Relaxed structures: K3NaMo2O8

In K3NaMo2O8, a fraction x of the Mo atoms was replaced by W. Every composition used one cell of 14 atoms with 2 of these sites, and the atoms and the lattice relaxed.

K3NaMoWO8 (P3m1), relaxed in PBEsol:
{"group": "P3m1", "cell": {"a": 6.018, "c": 7.622}, "sites": [["K", "1a", 0, 0, 0.001], ["K", "1b", "1/3", "2/3", 0.3453], ["K", "1c", "2/3", "1/3", 0.6532], ["Mo", "1c", "2/3", "1/3", 0.2135], ["Na", "1a", 0, 0, 0.5004], ["O", "1b", "1/3", "2/3", 0.019], ["O", "1c", "2/3", "1/3", 0.9828], ["O", "3d", 0.174, 0.3479, 0.7004], ["O", "3d", 0.3501, 0.1751, 0.2991], ["W", "1b", "1/3", "2/3", 0.7865]]}

K3NaW2O8 (P-3m1), relaxed in r2SCAN:
{"group": "P-3m1", "cell": {"a": 6.016, "c": 7.636}, "sites": [["K", "1a", 0, 0, 0], ["K", "2d", "1/3", "2/3", 0.3484], ["Na", "1b", 0, 0, 0.5], ["O", "2d", "1/3", "2/3", 0.019], ["O", "6i", 0.1745, 0.3489, 0.7004], ["W", "2d", "1/3", "2/3", 0.787]]}

K3NaW2O8 (P-3m1), relaxed in PBEsol:
{"group": "P-3m1", "cell": {"a": 6.028, "c": 7.632}, "sites": [["K", "1a", 0, 0, 0], ["K", "2d", "1/3", "2/3", 0.3462], ["Na", "1b", 0, 0, 0.5], ["O", "2d", "1/3", "2/3", 0.0194], ["O", "6i", 0.1743, 0.3486, 0.7008], ["W", "2d", "1/3", "2/3", 0.7869]]}
